Relaxed structures from a DFT study of an O vacancy near the interface of HfO2/SiO2 on Si(001)

They can include metastable forms and reference structures, such as a clean host or a free molecule. Learned potentials proposed many of the starting structures, and made any amorphous part.

A reaction's end (FH5Hf33O129Si122), relaxed in HSE06:
290
Lattice="10.8885 0 0 0 10.8885 0 1.0762 -0.3654 37.9438" pbc="T T T"
O 2.819 2.762 0.152
O 8.279 8.149 0.201
Si 4.002 3.88 0.281
Si 9.43 9.295 0.256
Si 1.569 1.756 0.423
Si 1.971 7.077 0.375
Si 4.059 9.417 0.375
Si 7.171 7 0.487
Si 7.482 1.827 0.57
Si 9.143 3.604 0.591
Si 0.208 8.176 1.521
Si 2.8 0.079 1.587
Si 5.641 2.814 1.634
Si 8.457 0.051 1.695
Si 3.003 5.496 1.703
Si 5.589 8.231 1.696
Si 0.065 2.8 1.829
Si 8.278 5.415 1.774
Si 4.233 1.414 2.937
Si 1.518 4.201 3.028
Si 9.746 6.83 2.959
Si 1.49 9.569 2.96
Si 6.985 9.612 2.992
Si 6.887 4.144 3.125
Si 4.309 6.848 3.093
Si 9.747 1.334 3.163
Si 5.587 0.065 4.326
Si 2.882 2.778 4.315
Si 2.871 8.231 4.335
Si 8.352 8.206 4.299
Si 0.219 -0.013 4.448
Si 8.307 2.747 4.391
Si 0.172 5.531 4.39
Si 5.607 5.512 4.489
Si 1.562 1.423 5.725
Si 6.928 1.405 5.714
Si 4.197 4.125 5.729
Si 9.687 4.14 5.712
Si 1.517 6.894 5.718
Si 7.016 6.892 5.74
Si 9.672 9.54 5.716
Si 4.238 9.592 5.699
Si 8.308 0.04 7.03
Si 2.904 0.071 7.082
Si 5.577 2.772 7.053
Si 11.057 2.78 7.056
Si 2.857 5.516 7.051
Si 8.347 5.506 7.085
Si 5.614 8.243 7.06
Si 11.024 8.205 7.073
Si 4.256 1.435 8.446
Si 9.657 1.415 8.373
Si 6.933 4.143 8.384
Si 1.513 4.168 8.412
Si 4.235 6.861 8.388
Si 1.489 9.591 8.38
Si 6.971 9.604 8.422
Si 9.695 6.857 8.46
Si 11 0.048 9.719
Si 8.286 2.777 9.716
Si 5.576 5.488 9.746
Si 2.857 8.232 9.704
Si 5.635 0.085 9.779
Si 2.9 2.843 9.759
Si 11.055 5.495 9.802
Si 8.308 8.228 9.78
Si 1.488 1.449 10.981
Si 4.225 9.588 11.028
Si 9.627 4.122 11.071
Si 6.916 6.849 11.087
Si 1.55 6.883 11.116
Si 9.653 9.608 11.135
Si 6.961 1.472 11.157
Si 4.255 4.174 11.189
Si 2.899 0.15 12.282
Si 10.987 2.719 12.348
Si 8.281 5.492 12.424
Si 5.508 8.193 12.4
Si 11.065 8.248 12.435
Si 8.277 0.077 12.506
Si 2.911 5.58 12.533
Si 5.625 2.82 12.574
Si 1.428 4.142 13.626
Si 1.614 9.669 13.63
Si 9.65 6.888 13.721
Si 6.795 9.597 13.732
Si 4.194 1.401 13.806
Si 9.715 1.377 13.839
Si 6.99 4.202 13.947
Si 4.232 6.952 13.988
Si 2.546 2.61 14.954
Si 10.817 5.297 14.977
Si 8.093 8.123 14.951
Si 5.035 10.471 15.048
Si 0.513 0.249 15.056
Si 8.678 3.022 15.124
Si 3.244 8.834 15.076
Si 5.934 5.894 15.265
O 1.498 1.478 15.501
O 9.758 4.177 15.586
O 7.068 7.015 15.619
H 8.795 8.956 15.944
H 0.678 5.931 16.084
O 3.035 3.429 16.275
H 5.448 -0.05 16.432
O 8.199 2.229 16.472
O 11.176 10.302 16.456
O 2.474 8.713 16.55
O 5.381 5.416 16.721
Si 1.273 9.411 17.399
F 8.655 7.853 17.832
Si 2.686 3.41 17.851
Si 7.979 2.658 18.016
O 6.571 3.46 18.021
O 1.184 3.989 18.116
Si 5.464 4.63 18.12
O 11.24 8.28 18.085
O 10.221 5.886 18.191
O 2.762 1.89 18.364
O 9.342 3.436 18.467
O 3.943 4.2 18.522
Si 9.981 7.422 18.557
O 1.937 10.299 18.57
Si 10.623 4.414 18.736
O 7.711 1.394 18.967
O 6.045 5.535 19.335
Si 2.135 0.803 19.359
O 0.673 1.377 19.826
O 6.909 9.973 20.017
O 9.617 7.689 20.097
Si 7.739 0.46 20.283
O 10.78 4.567 20.325
O 9.34 0.203 20.562
O 3.065 0.617 20.656
Si 6.404 5.144 20.869
Si 10.621 1.025 21.076
O 7.869 4.55 21.203
Hf 6.052 8.704 21.273
O 5.258 4.134 21.443
O 4.159 8.175 21.537
O 7.187 1.149 21.633
O 6.347 6.577 21.612
Si 9.366 7.971 21.64
O 3.185 5.769 21.682
Hf 9.757 4.396 21.935
O 10.156 2.338 21.985
O 2.828 3.16 22.089
O 1.589 7.838 22.116
O 7.856 8.357 22.144
O 0.646 0.329 22.239
Si 3.848 4.386 22.168
Si 3.059 7.267 22.282
O 10.18 9.133 22.283
O 9.521 6.528 22.415
Hf 3.024 1.082 22.563
O 5.596 10.074 22.622
O 11.303 4.736 23.232
Hf 0.908 9.296 23.31
O 2.848 10.024 23.297
Hf 7.567 6.56 23.424
Hf 6.609 0.784 23.497
O 4.802 1.718 23.536
O 1.688 1.865 23.83
O 3.846 4.571 23.835
O 6.468 4.915 23.882
Hf 10.532 1.576 24.011
O 3.41 7.298 23.958
O 8.472 1.926 24.055
O 8.87 4.789 24.057
O 5.908 7.54 24.159
Hf 1.896 3.85 24.28
Hf 4.536 9.233 24.293
Hf 10.434 6.054 24.735
O 11.548 7.841 24.745
O 10.8 -0.229 24.78
O 8.733 7.41 24.86
O 6.341 10.121 24.933
Hf 5.051 5.853 25.034
Hf 7.515 3.541 25.079
O 3.847 0.169 25.32
O 11.036 3.022 25.345
O 6.561 1.643 25.492
O 1.383 5.481 25.497
Hf 4.526 2.099 25.715
O 2.751 3.003 25.977
O 5.583 3.94 25.995
Hf 2.186 7.285 26.108
O 3.751 8.682 26.154
O 6.718 6.22 26.371
O 3.753 5.96 26.538
O 9.833 5.991 26.638
O 8.7 9.745 26.55
Hf 8.338 7.541 26.837
Hf 6.941 10.627 26.782
Hf 10.605 10.419 26.85
O 1.541 0.74 26.962
O 8.002 3.712 26.97
O 1.336 9.099 26.971
O 9.979 1.426 27.115
Hf 3.084 10.411 27.079
Hf 0.983 2.673 27.244
O 4.706 0.988 27.463
O 6.566 8.833 27.602
Hf 6.538 4.896 27.944
O 1.965 6.866 28.135
O 10.003 7.901 28.09
O 7.297 1.131 28.206
O 10.419 3.889 28.245
Hf 8.91 2.478 28.439
O 2.264 3.761 28.393
O 4.923 3.728 28.576
Hf 3.426 5.434 28.562
O 8.058 6.14 28.583
Hf 9.993 5.828 28.787
O 5.241 6.416 28.874
O 10.653 10.306 28.914
O 2.798 9.659 29.026
Hf 0.846 8.477 29.056
Hf 5.612 1.886 29.222
O 0.932 1.843 29.415
Hf 5.798 8.334 29.43
O 7.317 3.432 29.452
O 5.442 10.474 29.682
O 3.757 1.495 29.969
O 11.09 6.888 30.17
O 9.279 1.844 30.326
Hf 2.368 2.942 30.263
O 2.914 5.085 30.435
O 7.404 8.184 30.412
Hf 10.9 0.455 30.644
Hf 3.684 10.37 30.62
O 9.548 4.625 30.78
O 4.485 8.484 30.976
O 11.73 9.328 30.952
O 5.857 2.483 31.282
Hf 7.928 3.215 31.445
O 1.945 0.814 31.648
O 1.062 3.661 31.705
Si 10.582 4.47 31.999
Si 7.717 8.373 31.983
O 3.498 3.355 32.121
O 7.071 4.904 32.108
Hf 11.152 7.824 32.192
O 9.878 0.087 32.335
O 2.406 7.191 32.292
O 9.167 7.797 32.253
O 7.474 9.919 32.357
Si 4.828 2.568 32.54
Hf 2.514 5.165 32.503
O 7.798 1.677 32.67
O 11.242 5.775 32.666
O 6.507 7.561 32.794
O 3.212 9.811 32.755
O 4.251 1.079 32.892
Si 8.404 0.223 32.967
Si 2.735 0.443 33.039
O 4.729 5.923 32.989
Hf 4.065 7.924 33.005
O 9.753 3.568 33.099
Si 6.377 5.912 33.123
O 5.429 3.283 33.872
O 11.184 8.709 33.96
O 1.91 0.76 34.348
O 2.425 5.2 34.462
O 7.183 5.811 34.532
O 8.236 0.046 34.587
Si 9.966 3.419 34.758
O 3.412 7.609 34.858
O 11.491 2.867 35.092
O 3.467 2.517 35.343
O 8.771 2.491 35.278
O 9.62 4.892 35.308
O 9.253 7.446 35.262
Si 5.09 2.781 35.397
Si 10.739 8.135 35.387
Si 1.936 1.944 35.463
Si 8.477 6.046 35.492
Si 2.428 6.455 35.471
Si 7.785 1.232 35.582
O 6.174 1.558 35.553
O 11.815 6.992 35.765
O 5.408 3.806 36.622
O 10.774 9.235 36.608
O 1.838 1.263 36.924
O 2.841 5.887 36.935
O 7.843 6 36.982
O 8.123 0.786 37.084
H 5.77 9.617 37.099
H 10.698 3.654 37.203
O 4.04 7.925 37.869

A reaction's end (H4Hf33O129Si122), relaxed in HSE06:
288
Lattice="10.8885 0 0 0 10.8885 0 1.0762 -0.3654 37.9438" pbc="T T T"
O 2.886 2.721 0.165
O 8.35 8.11 0.222
Si 4.06 3.848 0.294
Si 9.491 9.265 0.27
Si 1.623 1.727 0.43
Si 2.035 7.058 0.376
Si 4.136 9.394 0.444
Si 7.228 6.974 0.509
Si 7.535 1.798 0.584
Si 9.206 3.575 0.634
Si 2.858 0.056 1.637
Si 0.275 8.15 1.554
Si 8.515 0.017 1.722
Si 5.703 2.784 1.671
Si 3.058 5.465 1.72
Si 8.336 5.389 1.814
Si 5.667 8.197 1.764
Si 0.135 2.763 1.868
Si 4.305 1.382 2.997
Si 9.819 6.797 3.011
Si 1.562 9.532 3.015
Si 1.597 4.16 3.081
Si 4.374 6.8 3.139
Si 7.071 9.575 3.065
Si 9.816 1.292 3.203
Si 6.957 4.106 3.175
Si 5.668 0.031 4.401
Si 2.965 2.746 4.394
Si 8.386 2.709 4.449
Si 2.95 8.191 4.398
Si 8.444 8.171 4.388
Si 0.252 5.493 4.453
Si 0.292 10.84 4.508
Si 5.679 5.471 4.551
Si 1.644 1.376 5.804
Si 7.022 1.369 5.797
Si 4.289 4.086 5.822
Si 9.772 4.093 5.787
Si 1.608 6.849 5.796
Si 7.096 6.839 5.823
Si 4.324 9.544 5.778
Si 9.776 9.504 5.816
Si 8.406 0.008 7.132
Si 0.254 2.733 7.149
Si 2.992 0.022 7.175
Si 5.681 2.737 7.155
Si 2.953 5.482 7.153
Si 8.436 5.451 7.18
Si 0.252 8.166 7.181
Si 5.702 8.197 7.157
Si 4.359 1.385 8.537
Si 9.76 1.369 8.502
Si 1.603 4.123 8.505
Si 7.044 4.085 8.521
Si 4.339 6.816 8.518
Si 1.62 9.531 8.524
Si 7.073 9.555 8.52
Si 9.79 6.815 8.552
Si 3.003 2.797 9.845
Si 5.742 0.036 9.884
Si 11.1 -0.022 9.85
Si 8.392 2.715 9.886
Si 5.7 5.456 9.886
Si 11.148 5.456 9.901
Si 3.004 8.189 9.893
Si 8.412 8.184 9.892
Si 1.613 1.388 11.074
Si 9.727 4.116 11.216
Si 4.424 9.546 11.23
Si 7.07 1.357 11.321
Si 4.366 4.112 11.289
Si 1.633 6.825 11.25
Si 7.04 6.832 11.251
Si 9.748 9.532 11.292
Si 3.028 0.104 12.404
Si 11.11 2.673 12.418
Si 3.032 5.528 12.632
Si 8.395 5.499 12.618
Si 11.145 8.168 12.613
Si 8.365 -0.061 12.731
Si 5.725 2.745 12.682
Si 5.76 8.2 12.684
Si 1.587 4.039 13.701
Si 1.72 9.621 13.727
Si 4.34 1.31 13.95
Si 9.82 1.347 13.893
Si 7.057 4.157 14.047
Si 9.781 6.833 14.022
Si 4.323 6.942 14.083
Si 7.099 9.448 14.266
Si 0.583 0.205 15.107
Si 2.663 2.508 15.059
Si 10.997 5.157 15.079
Si 8.762 2.97 15.173
Si 3.307 8.794 15.225
Si 5.148 10.395 15.266
Si 5.92 5.798 15.372
O 1.602 1.383 15.583
O 9.901 4.054 15.668
Si 8.37 7.813 15.721
O 7.136 6.741 15.936
H 0.902 5.757 16.172
O 3.04 3.329 16.406
O 8.177 2.184 16.482
O 11.16 10.269 16.492
H 5.379 -0.044 16.669
O 5.091 5.401 16.718
O 2.469 8.682 16.667
Si 1.22 9.367 17.47
O 6.438 3.524 17.85
Si 2.548 3.369 17.944
O 9.961 5.897 17.91
Si 7.828 2.705 17.972
Si 9.652 7.494 18.016
O 11.095 8.243 18.04
O 1.032 3.981 18.063
Si 5.278 4.618 18.109
O 2.604 1.877 18.539
O 9.179 3.468 18.477
O 3.795 4.178 18.629
Si 10.452 4.499 18.599
O 1.851 10.238 18.679
O 7.413 1.489 18.925
O 5.918 5.534 19.279
Si 1.988 0.746 19.496
O 8.94 7.766 19.506
O 11.383 1.272 19.872
O 6.596 10.085 19.943
Si 7.468 0.551 20.223
O 10.662 4.767 20.167
O 9.059 0.26 20.427
O 2.856 0.582 20.843
Si 6.343 5.178 20.799
Si 10.321 1.035 21.036
O 7.779 4.524 21.087
Si 9.156 7.99 21.115
Hf 5.952 8.802 21.274
O 5.239 4.156 21.434
O 6.326 6.66 21.478
O 10.34 8.923 21.513
O 7.007 1.222 21.608
O 3.218 5.767 21.655
Hf 9.683 4.48 21.79
O 9.989 2.425 21.874
O 4.107 8.242 21.862
O 9.261 6.583 21.982
O 7.824 8.567 21.964
O 1.52 7.7 22.132
O 2.81 3.159 22.162
Si 3.849 4.377 22.188
O 10.954 0.269 22.318
Si 2.982 7.195 22.356
O 5.371 10.268 22.556
Hf 3.088 1.04 22.753
O 11.243 4.82 23.125
Hf 11.531 9.23 23.079
Hf 7.553 6.651 23.281
O 2.535 9.966 23.259
Hf 6.535 0.863 23.502
O 4.845 1.946 23.554
O 1.533 1.824 23.689
O 3.803 4.613 23.84
O 6.441 5.032 23.808
Hf 10.39 1.55 23.934
O 8.823 4.889 23.911
O 8.363 1.999 23.979
O 3.316 7.223 24.027
O 5.85 7.627 24.012
Hf 4.402 9.205 24.103
Hf 1.801 3.837 24.155
O 11.424 7.839 24.632
Hf 10.392 6.043 24.711
O 10.6 10.624 24.721
O 8.694 7.452 24.75
O 6.179 10.171 24.875
O 3.669 0.341 25.042
Hf 7.464 3.627 24.994
Hf 5.013 5.938 24.971
O 10.968 3.075 25.242
O 1.342 5.495 25.436
O 6.537 1.696 25.503
Hf 4.501 2.202 25.684
O 2.674 3.014 25.871
O 5.55 4.023 25.911
Hf 2.122 7.328 25.989
O 3.675 8.785 26.004
O 6.664 6.287 26.315
O 3.723 6.042 26.491
O 8.576 9.78 26.501
O 9.752 6.012 26.586
Hf 6.792 -0.23 26.735
O 1.427 0.785 26.848
Hf 8.272 7.594 26.757
Hf 10.497 10.439 26.773
O 7.953 3.768 26.89
O 1.25 9.132 26.854
Hf 2.989 10.481 26.891
O 9.902 1.468 27.034
Hf 0.908 2.724 27.146
O 4.66 0.91 27.325
O 6.477 8.841 27.55
Hf 6.482 4.934 27.883
O 1.908 6.91 28.047
O 9.947 7.947 27.999
O 7.229 1.157 28.161
O 10.356 3.93 28.187
O 2.216 3.799 28.306
Hf 8.842 2.513 28.365
O 4.885 3.694 28.458
Hf 3.35 5.485 28.478
O 7.999 6.189 28.531
Hf 9.931 5.877 28.73
O 5.191 6.415 28.832
O 2.75 9.726 28.856
O 10.599 10.339 28.857
Hf 11.696 8.525 28.96
Hf 5.57 1.893 29.192
O 0.903 1.885 29.354
O 7.276 3.484 29.399
Hf 5.751 8.352 29.384
O 5.376 10.501 29.637
O 3.706 1.521 29.89
O 11.037 6.954 30.096
O 9.243 1.878 30.25
Hf 2.339 2.99 30.194
O 2.873 5.122 30.364
O 7.359 8.239 30.375
Hf 3.578 10.378 30.512
Hf 10.874 0.499 30.57
O 9.532 4.649 30.764
O 4.399 8.501 30.889
O 0.898 9.371 30.868
O 5.844 2.498 31.237
Hf 7.913 3.253 31.389
O 1.927 0.859 31.602
O 1.06 3.699 31.665
Si 7.707 8.428 31.938
Si 10.578 4.504 31.975
O 3.512 3.408 32.051
O 7.069 4.931 32.099
Hf 11.157 7.878 32.133
O 9.169 7.869 32.186
O 9.874 0.111 32.27
O 2.399 7.226 32.254
O 7.462 9.97 32.328
Si 4.821 2.606 32.509
Hf 2.515 5.201 32.456
O 7.819 1.727 32.632
O 11.24 5.828 32.604
O 3.198 9.853 32.692
O 6.511 7.604 32.76
Si 8.41 0.266 32.928
O 4.234 1.132 32.874
Si 2.728 0.485 32.99
O 4.736 5.97 32.953
Hf 4.055 7.97 32.956
O 9.791 3.603 33.1
Si 6.384 5.956 33.106
O 5.426 3.304 33.852
O 11.183 8.713 33.932
O 1.921 0.792 34.318
O 2.445 5.229 34.417
O 7.194 5.858 34.52
O 8.274 0.085 34.552
Si 10 3.446 34.756
O 3.421 7.643 34.814
O 11.521 2.888 35.112
O 3.495 2.527 35.349
O 8.809 2.513 35.276
O 9.635 4.915 35.31
O 9.268 7.465 35.261
Si 5.119 2.789 35.384
Si 2.457 6.477 35.441
Si 10.761 8.141 35.371
O 6.216 1.575 35.526
Si 1.965 1.95 35.464
Si 8.489 6.066 35.493
Si 7.828 1.252 35.574
O 11.838 6.996 35.735
O 5.447 3.789 36.631
O 10.816 9.218 36.617
O 1.89 1.253 36.925
O 2.892 5.921 36.905
O 7.872 6.009 36.993
O 8.167 0.8 37.077
H 10.758 3.631 37.246
H 5.861 9.607 37.182
O 4.13 7.899 37.91
